Relaxed surfaces of PtTe8Sc8Mg (R-3)

Miller indices refer to the conventional cell with roughly a = 7.1 Å, c = 30.2 Å. A slab's termination, or an adsorbate's site, needn't be the most stable one. Unless it was free, the lattice is the bulk crystal's, which may come from another functional.

A (2-1-16) slab (6 Mg, 6 Pt, 48 Sc and 48 Te atoms), relaxed in RPBE:
108
Lattice="12.6857 0 0 -4.2288 25.2641 0 0 0 21.5853" pbc="T T F"
Te 0.004 0.148 7.608
Te 4.207 0.113 7.556
Te 4.28 4.283 7.646
Te 8.443 4.343 7.619
Te 4.152 8.562 7.643
Te 8.482 8.561 7.63
Te 8.435 12.745 7.556
Te 4.232 12.78 7.608
Te 8.509 16.915 7.646
Te -0.014 16.975 7.619
Te 0.025 21.193 7.63
Te 8.381 21.194 7.643
Te -0.028 4.317 7.738
Te 0.037 8.475 7.684
Te 4.2 16.95 7.738
Te 4.265 21.107 7.684
Mg 10.554 6.457 7.828
Mg 2.097 19.089 7.828
Sc 6.624 1.922 7.884
Sc 10.828 10.89 7.941
Sc -1.833 14.554 7.884
Sc 2.37 23.522 7.941
Sc 10.306 1.971 8.035
Sc 2.107 2.224 8.012
Sc 6.313 6.507 8.005
Sc 1.888 10.897 7.965
Sc 1.849 14.604 8.035
Sc 6.335 14.856 8.012
Sc -2.144 19.139 8.005
Sc 6.116 23.529 7.965
Pt 8.47 0.099 8.092
Sc 2.164 6.377 8.063
Pt 0.013 12.731 8.092
Sc 6.392 19.009 8.063
Sc 6.327 10.63 8.248
Sc -2.13 23.263 8.248
Sc 8.492 0.113 10.679
Te 6.202 2.142 10.723
Te 10.447 6.414 10.681
Sc 0.035 12.745 10.679
Te -2.255 14.774 10.723
Te 1.99 19.046 10.681
Te 2.114 2.27 10.801
Sc 8.434 4.195 10.75
Mg 4.235 4.299 10.793
Sc 0.036 4.404 10.835
Te 6.356 6.329 10.784
Sc 4.52 8.713 10.82
Sc 8.2 8.737 10.778
Te 2.153 10.598 10.808
Pt 6.349 10.615 10.793
Te 10.545 10.632 10.777
Sc 4.498 12.494 10.807
Sc 8.179 12.517 10.765
Te 6.343 14.902 10.801
Sc -0.023 16.827 10.75
Mg 8.463 16.931 10.793
Sc 4.264 17.036 10.835
Te -2.102 18.961 10.784
Sc 8.748 21.345 10.82
Sc -0.257 21.369 10.778
Pt -2.108 23.247 10.793
Te 6.382 23.23 10.808
Te 2.088 23.264 10.777
Sc -3.959 25.126 10.807
Sc -0.279 25.149 10.765
Te 10.708 2.185 10.904
Te 2.267 6.456 10.862
Sc -0.022 8.486 10.906
Te 2.251 14.817 10.904
Te 6.496 19.088 10.862
Sc 4.206 21.118 10.906
Sc 6.371 10.6 13.338
Sc -2.086 23.232 13.338
Sc 6.306 2.222 13.522
Sc 10.85 6.627 13.55
Pt 0 8.5 13.493
Sc -2.151 14.854 13.522
Sc 2.392 19.259 13.55
Pt 4.228 21.132 13.493
Sc 2.157 2.092 13.581
Sc 6.363 6.375 13.573
Sc 1.871 10.341 13.645
Sc 10.81 10.334 13.62
Sc 6.385 14.724 13.581
Sc -2.094 19.007 13.573
Sc 2.353 22.966 13.62
Sc 6.099 22.973 13.645
Sc 1.846 6.676 13.702
Sc 6.074 19.308 13.702
Mg 10.601 2.142 13.757
Te 8.498 4.281 13.847
Mg 2.144 14.774 13.757
Te 0.041 16.913 13.847
Te 4.317 0.036 13.942
Te 8.433 0.124 13.901
Te 4.19 4.316 13.939
Te 8.546 12.668 13.942
Te -0.024 12.756 13.901
Te 8.418 16.948 13.939
Te 12.673 0.038 13.955
Te 0.027 4.256 13.966
Te 4.263 8.485 14.03
Te 8.466 8.45 13.977
Te 4.216 12.67 13.955
Te 4.255 16.888 13.966
Te 0.009 21.082 13.977
Te 8.491 21.117 14.03

A (2-1-16) slab with H added as an adsorbate (1 H, 6 Mg, 6 Pt, 48 Sc and 48 Te atoms), relaxed in RPBE with the first 70 atoms held:
109
Lattice="12.6857 0 0 -4.2288 25.2641 0 0 0 21.5853" pbc="T T F"
Te 4.207 0.113 6.306
Te 8.436 12.745 6.306
Te 0.004 0.148 6.358
Te 4.28 4.283 6.397
Te 8.443 4.343 6.369
Te 0.037 8.475 6.434
Te 4.152 8.562 6.394
Te 8.483 8.561 6.381
Te 4.233 12.781 6.358
Te 8.509 16.915 6.397
Te -0.014 16.975 6.369
Te 4.265 21.107 6.434
Te 0.025 21.193 6.381
Te 8.381 21.195 6.394
Te -0.028 4.317 6.489
Te 4.2 16.949 6.489
Sc 6.624 1.922 6.634
Mg 10.555 6.456 6.578
Sc -1.833 14.554 6.634
Mg 2.097 19.088 6.578
Sc 1.888 10.897 6.715
Sc 10.828 10.89 6.691
Sc 2.371 23.522 6.691
Sc 6.117 23.529 6.715
Pt 8.471 0.099 6.842
Sc 10.307 1.972 6.786
Sc 2.107 2.224 6.762
Sc 2.163 6.377 6.814
Sc 6.313 6.507 6.755
Pt 0.014 12.731 6.842
Sc 1.849 14.604 6.786
Sc 6.335 14.856 6.762
Sc 6.392 19.009 6.814
Sc -2.144 19.139 6.755
Sc 6.328 10.631 6.998
Sc -2.129 23.263 6.998
Sc 8.492 0.113 9.43
Te 10.447 6.414 9.431
Sc 0.035 12.745 9.43
Te 1.99 19.046 9.431
Te 6.202 2.142 9.473
Sc 8.434 4.195 9.5
Mg 4.235 4.299 9.543
Te 6.356 6.329 9.534
Sc 8.2 8.737 9.528
Pt 6.349 10.615 9.543
Te 10.545 10.632 9.527
Sc 8.179 12.517 9.515
Te -2.255 14.774 9.473
Sc -0.023 16.827 9.5
Mg 8.463 16.931 9.543
Te -2.102 18.961 9.534
Sc -0.257 21.369 9.528
Pt -2.108 23.247 9.543
Te 2.088 23.264 9.527
Sc -0.278 25.149 9.515
Te 2.114 2.27 9.551
Sc 0.036 4.404 9.585
Te 2.267 6.456 9.612
Sc 4.52 8.713 9.57
Te 2.153 10.598 9.558
Sc 4.498 12.494 9.557
Te 6.343 14.902 9.551
Sc 4.264 17.036 9.585
Te 6.496 19.088 9.612
Sc 8.748 21.345 9.57
Te 6.382 23.23 9.558
Sc -3.959 25.126 9.557
Te 10.709 2.185 9.654
Te 2.251 14.817 9.654
Sc 4.206 21.118 9.651
Sc -0.021 8.49 9.761
Sc 6.365 10.599 12.086
Sc -2.092 23.24 12.086
Pt 4.222 21.138 12.24
Sc 2.17 2.088 12.33
Sc 6.301 2.226 12.272
Sc 6.366 6.4 12.321
Sc 10.865 6.627 12.294
Sc 6.382 14.728 12.33
Sc -2.169 14.898 12.267
Sc -2.101 19.022 12.322
Sc 2.386 19.267 12.301
Sc 1.813 6.666 12.441
Pt -0.009 8.504 12.374
Sc 1.893 10.403 12.404
Sc 10.789 10.409 12.379
Sc 2.355 22.973 12.371
Sc 6.092 22.979 12.395
Mg 10.588 2.145 12.508
Mg 2.153 14.812 12.509
Sc 6.067 19.32 12.451
Te 8.486 4.285 12.596
Te -0.028 12.836 12.609
Te 0.032 16.936 12.596
Te 4.319 0.033 12.694
Te 8.429 0.13 12.655
Te 12.675 0.052 12.706
Te 0.026 4.247 12.703
Te 4.192 4.324 12.689
Te 8.482 8.468 12.725
Te 4.207 12.674 12.713
Te 8.544 12.678 12.701
Te 4.257 16.896 12.721
Te 8.401 16.967 12.694
Te 0.004 21.093 12.727
Te 4.241 8.491 12.779
Te 8.486 21.127 12.784
H 0.005 9.818 13.511

A (2-1-16) slab with H added as an adsorbate (1 H, 6 Mg, 6 Pt, 48 Sc and 48 Te atoms), relaxed in RPBE with the first 70 atoms held:
109
Lattice="12.6857 0 0 -4.2288 25.2641 0 0 0 21.5853" pbc="T T F"
Te 4.207 0.113 6.306
Te 8.436 12.745 6.306
Te 0.004 0.148 6.358
Te 4.28 4.283 6.397
Te 8.443 4.343 6.369
Te 0.037 8.475 6.434
Te 4.152 8.562 6.394
Te 8.483 8.561 6.381
Te 4.233 12.781 6.358
Te 8.509 16.915 6.397
Te -0.014 16.975 6.369
Te 4.265 21.107 6.434
Te 0.025 21.193 6.381
Te 8.381 21.195 6.394
Te -0.028 4.317 6.489
Te 4.2 16.949 6.489
Sc 6.624 1.922 6.634
Mg 10.555 6.456 6.578
Sc -1.833 14.554 6.634
Mg 2.097 19.088 6.578
Sc 1.888 10.897 6.715
Sc 10.828 10.89 6.691
Sc 2.371 23.522 6.691
Sc 6.117 23.529 6.715
Pt 8.471 0.099 6.842
Sc 10.307 1.972 6.786
Sc 2.107 2.224 6.762
Sc 2.163 6.377 6.814
Sc 6.313 6.507 6.755
Pt 0.014 12.731 6.842
Sc 1.849 14.604 6.786
Sc 6.335 14.856 6.762
Sc 6.392 19.009 6.814
Sc -2.144 19.139 6.755
Sc 6.328 10.631 6.998
Sc -2.129 23.263 6.998
Sc 8.492 0.113 9.43
Te 10.447 6.414 9.431
Sc 0.035 12.745 9.43
Te 1.99 19.046 9.431
Te 6.202 2.142 9.473
Sc 8.434 4.195 9.5
Mg 4.235 4.299 9.543
Te 6.356 6.329 9.534
Sc 8.2 8.737 9.528
Pt 6.349 10.615 9.543
Te 10.545 10.632 9.527
Sc 8.179 12.517 9.515
Te -2.255 14.774 9.473
Sc -0.023 16.827 9.5
Mg 8.463 16.931 9.543
Te -2.102 18.961 9.534
Sc -0.257 21.369 9.528
Pt -2.108 23.247 9.543
Te 2.088 23.264 9.527
Sc -0.278 25.149 9.515
Te 2.114 2.27 9.551
Sc 0.036 4.404 9.585
Te 2.267 6.456 9.612
Sc 4.52 8.713 9.57
Te 2.153 10.598 9.558
Sc 4.498 12.494 9.557
Te 6.343 14.902 9.551
Sc 4.264 17.036 9.585
Te 6.496 19.088 9.612
Sc 8.748 21.345 9.57
Te 6.382 23.23 9.558
Sc -3.959 25.126 9.557
Te 10.709 2.185 9.654
Te 2.251 14.817 9.654
Sc -0.023 8.485 9.649
Sc 4.201 21.104 9.658
H -3.514 23.232 10.613
Sc 6.366 10.601 12.086
Pt -0.004 8.5 12.238
Pt 4.227 21.132 12.244
Sc -2.021 23.235 12.164
Sc 2.164 2.068 12.329
Sc 6.312 2.227 12.271
Sc 6.363 6.363 12.322
Sc 10.849 6.627 12.3
Sc 6.389 14.721 12.331
Sc -2.155 14.85 12.272
Sc -2.102 19.026 12.319
Sc 2.406 19.248 12.302
Sc 1.868 10.339 12.395
Sc 10.814 10.333 12.371
Sc 2.361 22.971 12.371
Sc 6.099 22.966 12.399
Mg 10.613 2.141 12.514
Sc 1.836 6.68 12.452
Mg 2.137 14.774 12.51
Sc 6.063 19.305 12.456
Te 8.501 4.276 12.592
Te 0.033 16.915 12.591
Te 4.332 0.027 12.694
Te 8.442 0.128 12.652
Te 0.032 4.253 12.714
Te 4.189 4.31 12.689
Te 8.462 8.447 12.725
Te 4.217 12.674 12.706
Te 8.545 12.663 12.692
Te -0.027 12.756 12.654
Te 4.258 16.879 12.718
Te 8.418 16.949 12.685
Te 0.016 21.078 12.737
Te 0.007 0.047 12.755
Te 4.263 8.479 12.778
Te 8.498 21.113 12.82

A (2-1-16) slab with H added as an adsorbate (1 H, 6 Mg, 6 Pt, 48 Sc and 48 Te atoms), relaxed in RPBE with the first 70 atoms held:
109
Lattice="12.6857 0 0 -4.2288 25.2641 0 0 0 21.5853" pbc="T T F"
Te 4.207 0.113 6.306
Te 8.436 12.745 6.306
Te 0.004 0.148 6.358
Te 4.28 4.283 6.397
Te 8.443 4.343 6.369
Te 0.037 8.475 6.434
Te 4.152 8.562 6.394
Te 8.483 8.561 6.381
Te 4.233 12.781 6.358
Te 8.509 16.915 6.397
Te -0.014 16.975 6.369
Te 4.265 21.107 6.434
Te 0.025 21.193 6.381
Te 8.381 21.195 6.394
Te -0.028 4.317 6.489
Te 4.2 16.949 6.489
Sc 6.624 1.922 6.634
Mg 10.555 6.456 6.578
Sc -1.833 14.554 6.634
Mg 2.097 19.088 6.578
Sc 1.888 10.897 6.715
Sc 10.828 10.89 6.691
Sc 2.371 23.522 6.691
Sc 6.117 23.529 6.715
Pt 8.471 0.099 6.842
Sc 10.307 1.972 6.786
Sc 2.107 2.224 6.762
Sc 2.163 6.377 6.814
Sc 6.313 6.507 6.755
Pt 0.014 12.731 6.842
Sc 1.849 14.604 6.786
Sc 6.335 14.856 6.762
Sc 6.392 19.009 6.814
Sc -2.144 19.139 6.755
Sc 6.328 10.631 6.998
Sc -2.129 23.263 6.998
Sc 8.492 0.113 9.43
Te 10.447 6.414 9.431
Sc 0.035 12.745 9.43
Te 1.99 19.046 9.431
Te 6.202 2.142 9.473
Sc 8.434 4.195 9.5
Mg 4.235 4.299 9.543
Te 6.356 6.329 9.534
Sc 8.2 8.737 9.528
Pt 6.349 10.615 9.543
Te 10.545 10.632 9.527
Sc 8.179 12.517 9.515
Te -2.255 14.774 9.473
Sc -0.023 16.827 9.5
Mg 8.463 16.931 9.543
Te -2.102 18.961 9.534
Sc -0.257 21.369 9.528
Pt -2.108 23.247 9.543
Te 2.088 23.264 9.527
Sc -0.278 25.149 9.515
Te 2.114 2.27 9.551
Sc 0.036 4.404 9.585
Te 2.267 6.456 9.612
Sc 4.52 8.713 9.57
Te 2.153 10.598 9.558
Sc 4.498 12.494 9.557
Te 6.343 14.902 9.551
Sc 4.264 17.036 9.585
Te 6.496 19.088 9.612
Sc 8.748 21.345 9.57
Te 6.382 23.23 9.558
Sc -3.959 25.126 9.557
Te 10.709 2.185 9.654
Te 2.251 14.817 9.654
Sc -0.022 8.484 9.64
Sc 4.206 21.12 9.642
Sc 6.365 10.606 12.085
Sc -2.084 23.223 12.089
Pt 0.001 8.5 12.23
Pt 4.227 21.134 12.231
Sc 6.318 2.225 12.273
Sc 6.378 6.381 12.32
Sc 10.829 6.647 12.299
Sc 6.392 14.723 12.333
Sc -2.158 14.851 12.273
Sc -2.09 18.998 12.322
Sc 2.394 19.258 12.3
Sc 1.87 10.339 12.397
Sc 10.82 10.342 12.37
Sc 2.363 22.976 12.373
Sc 6.102 22.98 12.396
Mg 10.619 2.141 12.515
Sc 1.845 6.672 12.454
Mg 2.145 14.775 12.51
Sc 6.064 19.312 12.452
Te 4.351 0.006 12.64
Sc 2.153 2.09 12.615
Te 4.225 4.344 12.637
Te 8.504 4.284 12.586
Te 0.039 16.905 12.591
Te 8.406 25.251 12.65
Te 8.439 0.127 12.653
Te -0.011 4.298 12.674
Te 8.466 8.469 12.733
Te 4.22 12.677 12.705
Te 8.546 12.665 12.688
Te -0.024 12.758 12.651
Te 4.258 16.888 12.714
Te 8.419 16.947 12.689
Te 0.012 21.078 12.722
Te 4.261 8.486 12.772
Te 8.49 21.105 12.772
H 2.161 2.154 14.434
